Relaxed structures from a DFT study of BuSH adsorbed on TiN(111), with a full layer of O in the places of the next N, and H on one O in three

They can include metastable forms and reference structures, such as a clean host or a free molecule. Learned potentials proposed many of the starting structures, and made any amorphous part.

A slab (C4H14N36O24STi48), relaxed in r2SCAN+rVV10 with the first 48 atoms held:
127
Lattice="10.3475 0 0 -5.1737 8.9612 0 0 0 31" pbc="T T F"
O 1.725 0 5
O 6.898 0 5
O -0.862 1.494 5
O 4.311 1.494 5
O 1.725 2.987 5
O 6.898 2.987 5
O -0.862 4.481 5
O 4.311 4.481 5
O -3.449 5.974 5
O 1.725 5.974 5
O -0.862 7.468 5
O 4.311 7.468 5
Ti 3.449 0 5.95
Ti 8.623 0 5.95
Ti 0.862 1.494 5.95
Ti 6.036 1.494 5.95
Ti -1.725 2.987 5.95
Ti 3.449 2.987 5.95
Ti 0.862 4.481 5.95
Ti 6.036 4.481 5.95
Ti -1.725 5.974 5.95
Ti 3.449 5.974 5.95
Ti -4.311 7.468 5.95
Ti 0.862 7.468 5.95
N 0 0 7.17
N 5.174 0 7.17
N 2.587 1.494 7.17
N 7.761 1.494 7.17
N 0 2.987 7.17
N 5.174 2.987 7.17
N -2.587 4.481 7.17
N 2.587 4.481 7.17
N 0 5.974 7.17
N 5.174 5.974 7.17
N -2.587 7.468 7.17
N 2.587 7.468 7.17
Ti 1.725 0 8.389
Ti 6.898 0 8.389
Ti -0.862 1.494 8.389
Ti 4.311 1.494 8.389
Ti 1.725 2.987 8.389
Ti 6.898 2.987 8.389
Ti -0.862 4.481 8.389
Ti 4.311 4.481 8.389
Ti -3.449 5.974 8.389
Ti 1.725 5.974 8.389
Ti -0.862 7.468 8.389
Ti 4.311 7.468 8.389
N 0.86 1.497 9.616
N 6.035 1.498 9.616
N -1.72 2.987 9.616
N 3.454 2.988 9.616
N 0.86 4.477 9.613
N 6.034 4.477 9.614
N -1.727 5.978 9.615
N 3.447 5.978 9.616
N -4.308 7.468 9.616
N 0.866 7.468 9.615
N -1.727 8.958 9.613
N 3.447 8.958 9.614
Ti 10.346 0 10.839
Ti 2.586 1.495 10.839
Ti 7.76 1.493 10.841
Ti -2.587 4.479 10.839
Ti 2.587 4.479 10.838
Ti -0.003 5.973 10.836
Ti 5.171 5.973 10.838
Ti -0.001 8.96 10.837
Ti 0.002 2.991 10.857
Ti 5.176 2.989 10.857
Ti -2.586 7.47 10.856
Ti 2.588 7.47 10.857
N -0.86 1.499 12.072
N 4.316 1.504 12.069
N 1.712 2.986 12.069
N 6.885 2.988 12.071
N -0.857 4.469 12.068
N 4.317 4.471 12.072
N -3.445 5.982 12.067
N 1.73 5.98 12.064
N -0.875 7.468 12.067
N 4.297 7.469 12.071
N -3.443 8.951 12.067
N 1.733 8.953 12.069
Ti 0.902 4.547 13.247
Ti -1.682 5.906 13.246
Ti 0.793 7.47 13.241
Ti 5.955 7.469 13.247
Ti 3.489 0.071 13.252
Ti 8.66 0.064 13.275
Ti 0.903 1.423 13.25
Ti 6.077 1.425 13.25
Ti 3.366 2.992 13.253
Ti 8.542 2.988 13.251
Ti 6.078 4.553 13.258
Ti 3.488 5.914 13.257
O 2.586 1.489 14.274
O 7.757 1.493 14.274
O -2.587 4.481 14.274
O 2.579 4.483 14.278
O 0.002 5.971 14.278
O 5.174 5.971 14.272
O -5.171 8.959 14.273
O -0.004 8.958 14.271
O -0.002 2.984 14.386
O 5.171 2.986 14.385
O -2.589 7.465 14.366
O 2.583 7.465 14.374
H -0.007 2.962 15.348
H 5.169 2.989 15.348
H -2.619 7.477 15.33
H 2.51 7.364 15.353
H 1.14 5.765 16.212
H 0.207 8.288 16.453
H -1.258 6.272 16.608
H -3.798 6.584 16.72
H -2.233 8.643 16.78
S 1.644 6.509 17.217
C 0.215 7.644 17.334
C -1.116 6.925 17.478
C -3.642 7.209 17.605
H -4.461 7.929 17.64
C -2.283 7.906 17.594
H 0.423 8.263 18.209
H -1.097 6.267 18.353
H -3.729 6.551 18.473
H -2.168 8.497 18.509

A slab (C4H14N36O24STi48), relaxed in r2SCAN+rVV10 with the first 48 atoms held:
127
Lattice="10.3475 0 0 -5.1737 8.9612 0 0 0 31" pbc="T T F"
O 1.725 0 5
O 6.898 0 5
O -0.862 1.494 5
O 4.311 1.494 5
O 1.725 2.987 5
O 6.898 2.987 5
O -0.862 4.481 5
O 4.311 4.481 5
O -3.449 5.974 5
O 1.725 5.974 5
O -0.862 7.468 5
O 4.311 7.468 5
Ti 3.449 0 5.95
Ti 8.623 0 5.95
Ti 0.862 1.494 5.95
Ti 6.036 1.494 5.95
Ti -1.725 2.987 5.95
Ti 3.449 2.987 5.95
Ti 0.862 4.481 5.95
Ti 6.036 4.481 5.95
Ti -1.725 5.974 5.95
Ti 3.449 5.974 5.95
Ti -4.311 7.468 5.95
Ti 0.862 7.468 5.95
N 0 0 7.17
N 5.174 0 7.17
N 2.587 1.494 7.17
N 7.761 1.494 7.17
N 0 2.987 7.17
N 5.174 2.987 7.17
N -2.587 4.481 7.17
N 2.587 4.481 7.17
N 0 5.974 7.17
N 5.174 5.974 7.17
N -2.587 7.468 7.17
N 2.587 7.468 7.17
Ti 1.725 0 8.389
Ti 6.898 0 8.389
Ti -0.862 1.494 8.389
Ti 4.311 1.494 8.389
Ti 1.725 2.987 8.389
Ti 6.898 2.987 8.389
Ti -0.862 4.481 8.389
Ti 4.311 4.481 8.389
Ti -3.449 5.974 8.389
Ti 1.725 5.974 8.389
Ti -0.862 7.468 8.389
Ti 4.311 7.468 8.389
N 0.861 1.497 9.615
N 6.034 1.498 9.616
N -1.721 2.988 9.615
N 3.453 2.988 9.616
N 0.86 4.478 9.613
N 6.034 4.477 9.614
N -1.726 5.978 9.616
N 3.448 5.978 9.616
N -4.306 7.467 9.616
N 0.866 7.469 9.616
N -1.727 8.957 9.614
N 3.447 8.958 9.613
Ti 5.172 0 10.84
Ti 2.587 1.491 10.838
Ti 7.759 1.492 10.836
Ti -2.586 4.479 10.839
Ti 2.587 4.48 10.839
Ti 0.001 5.973 10.839
Ti 5.174 5.973 10.839
Ti -5.172 8.958 10.836
Ti 0.001 2.99 10.857
Ti 5.172 2.99 10.857
Ti -2.585 7.469 10.858
Ti 2.588 7.471 10.857
N -0.861 1.502 12.063
N 4.317 1.501 12.069
N 1.714 2.989 12.065
N 6.887 2.987 12.071
N -0.856 4.47 12.069
N 4.319 4.47 12.069
N -3.445 5.983 12.069
N 1.728 5.98 12.069
N -0.876 7.469 12.071
N 4.299 7.468 12.069
N -3.441 8.949 12.07
N 1.732 8.951 12.069
Ti 0.897 1.435 13.238
Ti 6.079 1.424 13.25
Ti 3.37 2.985 13.244
Ti -1.684 5.905 13.248
Ti 3.488 5.905 13.248
Ti 0.783 7.469 13.248
Ti 3.489 0.073 13.261
Ti 8.667 0.073 13.257
Ti 8.55 2.991 13.261
Ti 0.895 4.544 13.264
Ti 6.076 4.554 13.257
Ti 5.954 7.471 13.252
O 0.001 0.001 14.276
O 2.58 1.493 14.283
O 7.76 1.49 14.271
O 2.584 4.476 14.273
O 7.756 4.479 14.271
O 0 5.975 14.276
O 5.171 5.972 14.275
O -0.001 8.959 14.275
O -0.007 2.982 14.361
O 5.173 2.985 14.386
O -2.588 7.463 14.387
O 2.589 7.47 14.374
H 0.02 2.833 15.343
H 5.196 2.976 15.348
H -2.583 7.427 15.349
H 2.57 7.492 15.338
H 2.522 3.251 16.352
H 1.256 1.181 16.511
H 3.092 5.696 16.544
H 0.724 4.937 16.57
H 1.156 7.383 16.742
S 0.615 2.11 17.243
C 1.97 3.341 17.288
C 1.389 4.739 17.418
C 2.48 5.805 17.447
C 1.894 7.211 17.534
H 2.666 7.983 17.471
H 2.629 3.107 18.125
H 0.777 4.81 18.325
H 3.15 5.633 18.295
H 1.371 7.36 18.481

A slab (C4H14N36O24STi48), relaxed in r2SCAN+rVV10 with the first 48 atoms held:
127
Lattice="10.3475 0 0 -5.1737 8.9612 0 0 0 31" pbc="T T F"
O 1.725 0 5
O 6.898 0 5
O -0.862 1.494 5
O 4.311 1.494 5
O 1.725 2.987 5
O 6.898 2.987 5
O -0.862 4.481 5
O 4.311 4.481 5
O -3.449 5.974 5
O 1.725 5.974 5
O -0.862 7.468 5
O 4.311 7.468 5
Ti 3.449 0 5.95
Ti 8.623 0 5.95
Ti 0.862 1.494 5.95
Ti 6.036 1.494 5.95
Ti -1.725 2.987 5.95
Ti 3.449 2.987 5.95
Ti 0.862 4.481 5.95
Ti 6.036 4.481 5.95
Ti -1.725 5.974 5.95
Ti 3.449 5.974 5.95
Ti -4.311 7.468 5.95
Ti 0.862 7.468 5.95
N 0 0 7.17
N 5.174 0 7.17
N 2.587 1.494 7.17
N 7.761 1.494 7.17
N 0 2.987 7.17
N 5.174 2.987 7.17
N -2.587 4.481 7.17
N 2.587 4.481 7.17
N 0 5.974 7.17
N 5.174 5.974 7.17
N -2.587 7.468 7.17
N 2.587 7.468 7.17
Ti 1.725 0 8.389
Ti 6.898 0 8.389
Ti -0.862 1.494 8.389
Ti 4.311 1.494 8.389
Ti 1.725 2.987 8.389
Ti 6.898 2.987 8.389
Ti -0.862 4.481 8.389
Ti 4.311 4.481 8.389
Ti -3.449 5.974 8.389
Ti 1.725 5.974 8.389
Ti -0.862 7.468 8.389
Ti 4.311 7.468 8.389
N 0.86 1.498 9.616
N 6.035 1.497 9.616
N -1.72 2.988 9.616
N 3.453 2.987 9.615
N 0.861 4.478 9.614
N 6.034 4.477 9.613
N -1.726 5.979 9.617
N 3.448 5.978 9.616
N -4.307 7.468 9.616
N 0.866 7.468 9.616
N -1.727 8.957 9.614
N 3.447 8.957 9.613
Ti 2.586 1.493 10.839
Ti 7.762 1.492 10.836
Ti -2.586 4.481 10.84
Ti 2.589 4.479 10.838
Ti -0.001 5.974 10.84
Ti 5.175 5.971 10.838
Ti -5.173 8.96 10.838
Ti -0.001 8.959 10.838
Ti 0.002 2.991 10.856
Ti 5.175 2.989 10.856
Ti -2.588 7.469 10.858
Ti 2.587 7.47 10.857
N -0.858 1.501 12.069
N 4.316 1.502 12.067
N 1.712 2.986 12.07
N 6.885 2.988 12.068
N -0.856 4.469 12.07
N 4.319 4.469 12.069
N -3.444 5.983 12.07
N 1.726 5.983 12.067
N -0.872 7.467 12.073
N 4.301 7.469 12.066
N 1.731 8.948 12.068
N -3.443 8.95 12.07
Ti 6.078 1.423 13.245
Ti 3.369 2.988 13.248
Ti 8.541 2.987 13.248
Ti 3.482 5.915 13.24
Ti 3.491 0.07 13.255
Ti 8.657 0.065 13.263
Ti 0.9 1.421 13.251
Ti 0.902 4.551 13.255
Ti 6.075 4.553 13.258
Ti -1.683 5.904 13.253
Ti 0.79 7.47 13.266
Ti 5.956 7.469 13.25
O 5.169 0.001 14.272
O 2.585 1.49 14.27
O 7.759 1.492 14.268
O 2.588 4.477 14.27
O 7.758 4.477 14.272
O 0.002 5.968 14.277
O 5.169 5.972 14.286
O 5.17 8.955 14.275
O -0.005 2.983 14.386
O 5.178 2.978 14.381
O -2.587 7.466 14.386
O 2.583 7.47 14.367
H 5.21 2.942 15.343
H -0.04 2.971 15.348
H -2.577 7.469 15.349
H 2.687 7.453 15.352
H 4.414 6.425 16.326
H 1.973 2.79 16.477
H 1.893 5.285 16.452
H 4.056 1.447 16.633
H 4.078 4.08 16.578
S 3.529 6.869 17.247
C 2.537 5.334 17.331
C 2.55 2.81 17.408
C 3.39 4.082 17.431
H 2.756 0.654 17.502
C 3.39 1.543 17.494
H 1.832 2.837 18.236
H 1.907 5.455 18.215
H 4.006 4.119 18.336
H 3.998 1.531 18.401

A slab (C4H14N36O24STi48), relaxed in rev-vdW-DF2 with the first 48 atoms held:
127
Lattice="10.362 0 0 -5.181 8.9737 0 0 0 31.0434" pbc="T T F"
O 1.727 0 5.007
O 6.908 0 5.007
O -0.863 1.496 5.007
O 4.317 1.496 5.007
O 1.727 2.991 5.007
O 6.908 2.991 5.007
O -0.863 4.487 5.007
O 4.317 4.487 5.007
O -3.454 5.982 5.007
O 1.727 5.982 5.007
O -0.863 7.479 5.007
O 4.317 7.479 5.007
Ti 3.454 0 5.958
Ti 8.635 0 5.958
Ti 0.863 1.496 5.958
Ti 6.045 1.496 5.958
Ti -1.727 2.991 5.958
Ti 3.454 2.991 5.958
Ti 0.863 4.487 5.958
Ti 6.045 4.487 5.958
Ti -1.727 5.982 5.958
Ti 3.454 5.982 5.958
Ti -4.317 7.479 5.958
Ti 0.863 7.479 5.958
N 0 0 7.18
N 5.181 0 7.18
N 2.591 1.496 7.18
N 7.772 1.496 7.18
N 0 2.991 7.18
N 5.181 2.991 7.18
N -2.591 4.487 7.18
N 2.591 4.487 7.18
N 0 5.982 7.18
N 5.181 5.982 7.18
N -2.591 7.479 7.18
N 2.591 7.479 7.18
Ti 1.727 0 8.401
Ti 6.908 0 8.401
Ti -0.863 1.496 8.401
Ti 4.317 1.496 8.401
Ti 1.727 2.991 8.401
Ti 6.908 2.991 8.401
Ti -0.863 4.487 8.401
Ti 4.317 4.487 8.401
Ti -3.454 5.982 8.401
Ti 1.727 5.982 8.401
Ti -0.863 7.479 8.401
Ti 4.317 7.479 8.401
N 0.863 1.499 9.629
N 6.042 1.5 9.63
N -1.723 2.992 9.629
N 3.458 2.992 9.63
N 0.862 4.483 9.627
N 6.042 4.484 9.627
N -1.729 5.986 9.629
N 3.452 5.987 9.629
N -4.314 7.479 9.629
N 0.867 7.479 9.629
N -1.729 8.971 9.627
N 3.452 8.971 9.627
Ti 5.181 0.001 10.854
Ti 2.591 1.496 10.854
Ti 7.771 1.496 10.854
Ti 0.002 2.993 10.871
Ti 5.183 2.995 10.874
Ti 2.591 4.487 10.854
Ti 7.771 4.485 10.852
Ti -0.001 5.982 10.851
Ti 5.177 5.982 10.853
Ti -2.589 7.481 10.872
Ti 2.591 7.481 10.872
Ti 5.18 8.972 10.852
N -0.86 1.505 12.082
N 4.32 1.502 12.086
N 1.715 2.993 12.083
N 6.895 2.991 12.085
N -0.858 4.477 12.083
N 4.323 4.477 12.086
N -3.45 5.988 12.078
N 1.734 5.993 12.083
N -0.876 7.48 12.082
N 4.305 7.478 12.084
N -3.446 8.966 12.082
N 1.734 8.963 12.084
Ti 3.49 0.063 13.289
Ti 8.676 0.072 13.272
Ti 0.903 1.428 13.264
Ti 6.084 1.426 13.267
Ti 3.373 2.992 13.268
Ti 8.553 2.996 13.269
Ti 0.904 4.559 13.27
Ti 6.085 4.558 13.272
Ti -1.689 5.924 13.268
Ti 3.498 5.914 13.271
Ti 0.782 7.478 13.266
Ti 5.979 7.48 13.259
O 2.585 1.495 14.305
O 7.772 1.493 14.301
O 2.587 4.484 14.301
O 7.767 4.49 14.305
O -0.001 5.979 14.296
O 5.185 5.983 14.311
O 0.001 8.972 14.299
O 5.18 8.97 14.297
O -0.004 2.996 14.396
O 5.179 2.987 14.411
O -2.59 7.474 14.386
O 2.587 7.477 14.412
H 0.009 3.03 15.37
H 5.168 2.957 15.383
H -2.637 7.357 15.384
H 2.546 7.47 15.384
H 5.144 7.769 16.404
H -0.711 1.23 16.586
H 6.497 5.727 16.595
H 1.693 0.568 16.67
H 1.157 3.012 16.929
S -3.251 6.707 17.304
C 5.688 7.875 17.352
C 1.014 0.33 17.508
C -0.133 1.343 17.52
H -0.443 3.515 17.565
C 0.37 2.78 17.67
H 5.032 7.59 18.188
H 9.53 1.112 18.343
H 1.604 0.424 18.438
H 0.828 2.941 18.658

A slab (C4H14N36O24STi48), relaxed in vdW-DF2 with the first 48 atoms held:
127
Lattice="10.6041 0 0 -5.3021 9.1834 0 0 0 31.7688" pbc="T T F"
O 1.768 0 5.124
O 7.069 0 5.124
O -0.883 1.531 5.124
O 4.418 1.531 5.124
O 1.768 3.061 5.124
O 7.069 3.061 5.124
O -0.883 4.592 5.124
O 4.418 4.592 5.124
O -3.535 6.122 5.124
O 1.768 6.122 5.124
O -0.883 7.653 5.124
O 4.418 7.653 5.124
Ti 3.534 0 6.098
Ti 8.837 0 6.098
Ti 0.883 1.531 6.098
Ti 6.186 1.531 6.098
Ti -1.768 3.061 6.098
Ti 3.534 3.061 6.098
Ti 0.883 4.592 6.098
Ti 6.186 4.592 6.098
Ti -1.768 6.122 6.098
Ti 3.534 6.122 6.098
Ti -4.418 7.653 6.098
Ti 0.883 7.653 6.098
N 0 0 7.348
N 5.302 0 7.348
N 2.651 1.531 7.348
N 7.953 1.531 7.348
N 0 3.061 7.348
N 5.302 3.061 7.348
N -2.651 4.592 7.348
N 2.651 4.592 7.348
N 0 6.122 7.348
N 5.302 6.122 7.348
N -2.651 7.653 7.348
N 2.651 7.653 7.348
Ti 1.768 0 8.597
Ti 7.069 0 8.597
Ti -0.883 1.531 8.597
Ti 4.418 1.531 8.597
Ti 1.768 3.061 8.597
Ti 7.069 3.061 8.597
Ti -0.883 4.592 8.597
Ti 4.418 4.592 8.597
Ti -3.535 6.122 8.597
Ti 1.768 6.122 8.597
Ti -0.883 7.653 8.597
Ti 4.418 7.653 8.597
N 0.882 1.535 9.852
N 6.183 1.536 9.853
N -1.762 3.062 9.852
N 3.54 3.062 9.853
N 0.882 4.587 9.85
N 6.183 4.588 9.85
N -1.769 6.127 9.852
N 3.532 6.127 9.852
N -4.414 7.653 9.852
N 0.888 7.654 9.852
N -1.769 9.18 9.85
N 3.532 9.18 9.85
Ti 5.302 0.001 11.099
Ti 2.651 1.53 11.099
Ti 7.952 1.531 11.098
Ti 0.003 3.063 11.131
Ti 5.305 3.066 11.133
Ti 2.652 4.591 11.099
Ti 7.952 4.59 11.097
Ti -0.001 6.121 11.095
Ti 5.298 6.122 11.097
Ti -2.649 7.656 11.132
Ti 2.652 7.656 11.132
Ti 5.301 9.182 11.096
N -0.88 1.538 12.364
N 4.421 1.536 12.368
N 1.757 3.062 12.365
N 7.058 3.062 12.367
N -0.879 4.584 12.364
N 4.424 4.583 12.368
N -3.531 6.127 12.36
N 1.773 6.13 12.364
N -0.894 7.655 12.364
N 4.407 7.653 12.365
N -3.527 9.177 12.363
N 1.773 9.175 12.366
Ti 3.579 0.077 13.603
Ti 8.886 0.084 13.584
Ti 0.93 1.452 13.576
Ti 6.234 1.451 13.579
Ti 3.441 3.062 13.58
Ti 8.743 3.067 13.579
Ti 0.931 4.676 13.584
Ti 6.233 4.676 13.586
Ti 3.587 6.043 13.583
Ti -1.721 6.052 13.581
Ti 0.791 7.654 13.577
Ti 6.107 7.656 13.568
O 2.646 1.528 14.614
O 7.955 1.528 14.611
O 2.648 4.591 14.609
O 7.95 4.594 14.614
O 0 6.119 14.606
O 5.305 6.124 14.617
O 0.001 9.182 14.608
O 5.301 9.18 14.607
O -0.003 3.066 14.711
O 5.3 3.058 14.725
O -2.649 7.65 14.7
O 2.649 7.652 14.725
H 5.292 3.037 15.695
H -0.003 3.095 15.681
H -2.683 7.567 15.687
H 2.616 7.646 15.695
H 5.254 7.848 16.797
H 9.699 1.106 16.954
H 1.526 0.584 17.142
H 6.743 5.858 17.132
H 0.78 3.014 17.455
S -3.32 6.924 17.764
C 5.748 7.997 17.755
C 0.838 0.288 17.941
C -0.395 1.219 17.916
H -0.876 3.358 18.006
C -0.015 2.697 18.142
H 5.096 7.658 18.561
H 9.495 0.91 18.688
H 1.372 0.412 18.891
H 0.371 2.858 19.151
